Relaxed surfaces of In6WO12 (R-3)

Miller indices refer to the conventional cell with roughly a = 9.5 Å, c = 8.9 Å. A slab's termination, or an adsorbate's site, needn't be the most stable one. Unless it was free, the lattice is the bulk crystal's, which may come from another functional.

A (0001) slab with F added as an adsorbate (1 F, 18 In, 36 O and 3 W atoms, net moment 1 μB), relaxed in r2SCAN with the first 35 atoms held:
58
Lattice="9.5175 0 0 4.7587 8.2424 0 0 0 22.8327" pbc="T T F"
O 1.629 0.056 6.132
O 8.654 1.383 6.132
O 3.993 6.803 6.132
O 10.695 3.953 6.571
O 7.594 5.245 6.571
O 10.263 7.286 6.571
W 0 0 6.944
In 8.725 3.41 7.045
In 11.719 5.851 7.045
In 8.108 7.223 7.045
In 6.111 0.842 7.458
In 2.433 2.529 7.458
In 5.733 4.871 7.458
O 3.871 1.021 7.599
O 6.698 2.842 7.599
O 3.707 4.379 7.599
O 10.128 1.562 8.232
O 5.806 6.933 8.232
O 12.619 7.99 8.232
O 8.688 4.11 9.117
O 11.131 5.469 9.117
O 8.733 6.905 9.117
O 5.892 1.113 9.623
O 2.777 2.583 9.623
O 5.608 4.546 9.623
In 3.896 0.745 9.99
In 6.924 3.001 9.99
In 3.456 4.496 9.99
W 9.517 5.495 10.166
In 10.38 2.002 10.343
In 6.061 6.494 10.343
In 12.111 7.988 10.343
O 1.982 0.164 10.71
O 8.384 1.634 10.71
O 3.91 6.444 10.71
O 10.397 4.146 11.228
O 7.961 5.455 11.211
O 10.274 6.951 11.183
O 3.862 4.066 12.086
O 4.026 1.281 12.191
O 6.496 3.059 12.165
O 5.848 6.374 12.52
O 10.45 1.806 12.623
O 12.183 8.206 12.629
In 8.218 1.864 12.888
In 2.02 0.064 13.018
In 3.827 6.413 12.991
In 7.307 5.001 13.237
In 10.854 3.821 13.329
In 10.21 7.486 13.251
W 4.62 2.934 13.381
O 11.475 5.788 13.722
O 8.236 6.976 13.723
O 8.793 3.658 13.838
O 5.326 1.275 14.001
F 4.878 7.992 14.227
O 3.059 2.92 14.288
O 5.568 4.124 14.337

A (0001) slab with F added as an adsorbate (1 F, 18 In, 36 O and 3 W atoms, net moment 1 μB), relaxed in r2SCAN with the first 35 atoms held:
58
Lattice="9.5175 0 0 4.7587 8.2424 0 0 0 22.8327" pbc="T T F"
O 1.629 0.056 6.132
O 8.654 1.383 6.132
O 3.993 6.803 6.132
O 10.695 3.953 6.571
O 7.594 5.245 6.571
O 10.263 7.286 6.571
W 0 0 6.944
In 8.725 3.41 7.045
In 11.719 5.851 7.045
In 8.108 7.223 7.045
In 6.111 0.842 7.458
In 2.433 2.529 7.458
In 5.733 4.871 7.458
O 3.871 1.021 7.599
O 6.698 2.842 7.599
O 3.707 4.379 7.599
O 10.128 1.562 8.232
O 5.806 6.933 8.232
O 12.619 7.99 8.232
O 8.688 4.11 9.117
O 11.131 5.469 9.117
O 8.733 6.905 9.117
O 5.892 1.113 9.623
O 2.777 2.583 9.623
O 5.608 4.546 9.623
In 3.896 0.745 9.99
In 6.924 3.001 9.99
In 3.456 4.496 9.99
W 9.517 5.495 10.166
In 10.38 2.002 10.343
In 6.061 6.494 10.343
In 12.111 7.988 10.343
O 1.982 0.164 10.71
O 8.384 1.634 10.71
O 3.91 6.444 10.71
O 10.316 4.045 11.219
O 7.886 5.504 11.188
O 10.299 6.845 11.243
O 3.895 4.107 12.045
O 3.996 1.364 12.09
O 6.478 3.102 12.123
O 5.808 6.573 12.725
O 12.308 8.115 12.674
O 10.379 1.653 12.774
In 2.297 0.144 12.905
In 8.103 1.854 12.883
In 3.781 6.214 12.884
In 7.315 5.079 13.243
W 4.644 2.958 13.346
In 10.778 3.687 13.343
In 10.403 7.383 13.644
O 11.511 5.566 13.657
O 8.331 6.971 13.717
O 5.376 1.31 13.817
O 8.718 3.632 13.823
O 3.079 2.844 14.226
O 5.554 4.175 14.304
F 11.268 7.778 15.409

A (0001) slab with F added as an adsorbate (1 F, 18 In, 36 O and 3 W atoms, net moment 1 μB), relaxed in r2SCAN with the first 35 atoms held:
58
Lattice="9.5175 0 0 4.7587 8.2424 0 0 0 22.8327" pbc="T T F"
O 1.629 0.056 6.132
O 8.654 1.383 6.132
O 3.993 6.803 6.132
O 10.695 3.953 6.571
O 7.594 5.245 6.571
O 10.263 7.286 6.571
W 0 0 6.944
In 8.725 3.41 7.045
In 11.719 5.851 7.045
In 8.108 7.223 7.045
In 6.111 0.842 7.458
In 2.433 2.529 7.458
In 5.733 4.871 7.458
O 3.871 1.021 7.599
O 6.698 2.842 7.599
O 3.707 4.379 7.599
O 10.128 1.562 8.232
O 5.806 6.933 8.232
O 12.619 7.99 8.232
O 8.688 4.11 9.117
O 11.131 5.469 9.117
O 8.733 6.905 9.117
O 5.892 1.113 9.623
O 2.777 2.583 9.623
O 5.608 4.546 9.623
In 3.896 0.745 9.99
In 6.924 3.001 9.99
In 3.456 4.496 9.99
W 9.517 5.495 10.166
In 10.38 2.002 10.343
In 6.061 6.494 10.343
In 12.111 7.988 10.343
O 1.982 0.164 10.71
O 8.384 1.634 10.71
O 3.91 6.444 10.71
O 10.325 4.124 11.212
O 7.874 5.476 11.207
O 10.303 6.914 11.208
O 4.153 1.23 12.072
O 6.302 2.71 12.082
O 3.739 4.013 12.094
O 10.296 1.733 12.601
O 5.831 6.65 12.821
O 12.345 8.156 12.783
In 2.302 0.339 12.938
In 8.178 1.918 12.89
In 3.816 6.079 12.948
In 10.941 3.728 13.301
In 7.534 5.329 13.309
In 10.353 7.59 13.291
W 4.63 2.693 13.39
O 8.834 3.733 13.742
O 11.399 5.738 13.685
O 6.074 3.903 13.799
O 8.386 7.161 13.8
O 2.884 2.251 14.031
O 5.445 1.347 14.271
F 4.034 4.263 14.61

A (0001) slab (18 In, 36 O and 3 W atoms), relaxed in r2SCAN with the first 35 atoms held:
57
Lattice="9.5175 0 0 4.7587 8.2424 0 0 0 22.8327" pbc="T T F"
O 1.629 0.056 6.132
O 8.654 1.383 6.132
O 3.993 6.803 6.132
O 10.695 3.953 6.571
O 7.594 5.245 6.571
O 10.263 7.286 6.571
W 0 0 6.944
In 8.725 3.41 7.045
In 11.719 5.851 7.045
In 8.108 7.223 7.045
In 6.111 0.842 7.458
In 2.433 2.529 7.458
In 5.733 4.871 7.458
O 3.871 1.021 7.599
O 6.698 2.842 7.599
O 3.707 4.379 7.599
O 10.128 1.562 8.232
O 5.806 6.933 8.232
O 12.619 7.99 8.232
O 8.688 4.11 9.117
O 11.131 5.469 9.117
O 8.733 6.905 9.117
O 5.892 1.113 9.623
O 2.777 2.583 9.623
O 5.608 4.546 9.623
In 3.896 0.745 9.99
In 6.924 3.001 9.99
In 3.456 4.496 9.99
W 9.517 5.495 10.166
In 10.38 2.002 10.343
In 6.061 6.494 10.343
In 12.111 7.988 10.343
O 1.982 0.164 10.71
O 8.384 1.634 10.71
O 3.91 6.444 10.71
O 10.302 4.087 11.217
O 7.904 5.522 11.215
O 10.346 6.881 11.216
O 4.142 1.197 12.097
O 6.418 3.004 12.101
O 3.71 4.058 12.1
O 10.405 1.727 12.732
O 5.811 6.611 12.732
O 12.337 8.147 12.733
In 2.327 0.219 12.874
In 8.163 1.906 12.874
In 3.787 6.116 12.875
In 10.924 3.766 13.289
In 7.314 5.137 13.283
In 10.313 7.575 13.29
W 4.753 2.748 13.387
O 8.771 3.705 13.761
O 11.443 5.743 13.763
O 8.34 7.037 13.758
O 5.62 1.363 14.196
O 3.127 2.695 14.205
O 5.522 4.186 14.198

A (0001) slab (18 In, 36 O and 3 W atoms), relaxed in HSE06+D4 with the first 35 atoms held:
57
Lattice="9.5175 0 0 4.7587 8.2424 0 0 0 22.8327" pbc="T T F"
O 1.629 0.056 6.132
O 8.654 1.383 6.132
O 3.993 6.803 6.132
O 10.695 3.953 6.571
O 7.594 5.245 6.571
O 10.263 7.286 6.571
W 0 0 6.944
In 8.725 3.41 7.045
In 11.719 5.851 7.045
In 8.108 7.223 7.045
In 6.111 0.842 7.458
In 2.433 2.529 7.458
In 5.733 4.871 7.458
O 3.871 1.021 7.599
O 6.698 2.842 7.599
O 3.707 4.379 7.599
O 10.128 1.562 8.232
O 5.806 6.933 8.232
O 12.619 7.99 8.232
O 8.688 4.11 9.117
O 11.131 5.469 9.117
O 8.733 6.905 9.117
O 5.892 1.113 9.623
O 2.777 2.583 9.623
O 5.608 4.546 9.623
In 3.896 0.745 9.99
In 6.924 3.001 9.99
In 3.456 4.496 9.99
W 9.517 5.495 10.166
In 10.38 2.002 10.343
In 6.061 6.494 10.343
In 12.111 7.988 10.343
O 1.982 0.164 10.71
O 8.384 1.634 10.71
O 3.91 6.444 10.71
O 10.302 4.092 11.204
O 7.91 5.517 11.204
O 10.34 6.876 11.204
O 4.12 1.21 12.072
O 6.409 2.963 12.072
O 3.747 4.069 12.072
O 10.409 1.73 12.718
O 5.811 6.605 12.718
O 12.333 8.15 12.718
In 2.325 0.221 12.845
In 8.164 1.903 12.845
In 3.788 6.119 12.845
W 4.759 2.747 13.347
In 10.914 3.768 13.267
In 7.323 5.149 13.267
In 10.315 7.568 13.267
O 8.765 3.702 13.716
O 11.446 5.74 13.716
O 8.341 7.043 13.716
O 5.583 1.35 14.157
O 3.136 2.732 14.157
O 5.557 4.161 14.157

A (0001) slab with F added as an adsorbate (1 F, 18 In, 36 O and 3 W atoms, net moment 1 μB), relaxed in HSE06+D4 with the first 35 atoms held:
58
Lattice="9.5175 0 0 4.7587 8.2424 0 0 0 22.8327" pbc="T T F"
O 1.629 0.056 6.132
O 8.654 1.383 6.132
O 3.993 6.803 6.132
O 10.695 3.953 6.571
O 7.594 5.245 6.571
O 10.263 7.286 6.571
W 0 0 6.944
In 8.725 3.41 7.045
In 11.719 5.851 7.045
In 8.108 7.223 7.045
In 6.111 0.842 7.458
In 2.433 2.529 7.458
In 5.733 4.871 7.458
O 3.871 1.021 7.599
O 6.698 2.842 7.599
O 3.707 4.379 7.599
O 10.128 1.562 8.232
O 5.806 6.933 8.232
O 12.619 7.99 8.232
O 8.688 4.11 9.117
O 11.131 5.469 9.117
O 8.733 6.905 9.117
O 5.892 1.113 9.623
O 2.777 2.583 9.623
O 5.608 4.546 9.623
In 3.896 0.745 9.99
In 6.924 3.001 9.99
In 3.456 4.496 9.99
W 9.517 5.495 10.166
In 10.38 2.002 10.343
In 6.061 6.494 10.343
In 12.111 7.988 10.343
O 1.982 0.164 10.71
O 8.384 1.634 10.71
O 3.91 6.444 10.71
O 10.39 4.145 11.216
O 7.976 5.459 11.203
O 10.282 6.942 11.17
O 6.501 3.06 12.138
O 3.883 4.068 12.053
O 4.044 1.311 12.158
O 5.848 6.366 12.498
O 10.444 1.795 12.615
O 12.192 8.209 12.621
In 8.208 1.873 12.855
In 2.008 0.054 12.991
In 3.828 6.418 12.963
In 7.303 5.001 13.211
In 10.216 7.471 13.224
W 4.618 2.936 13.336
In 10.843 3.816 13.304
O 11.478 5.78 13.672
O 8.236 6.984 13.673
O 8.789 3.66 13.793
O 5.31 1.264 13.936
O 3.065 2.933 14.237
F 4.897 7.949 14.223
O 5.576 4.105 14.294
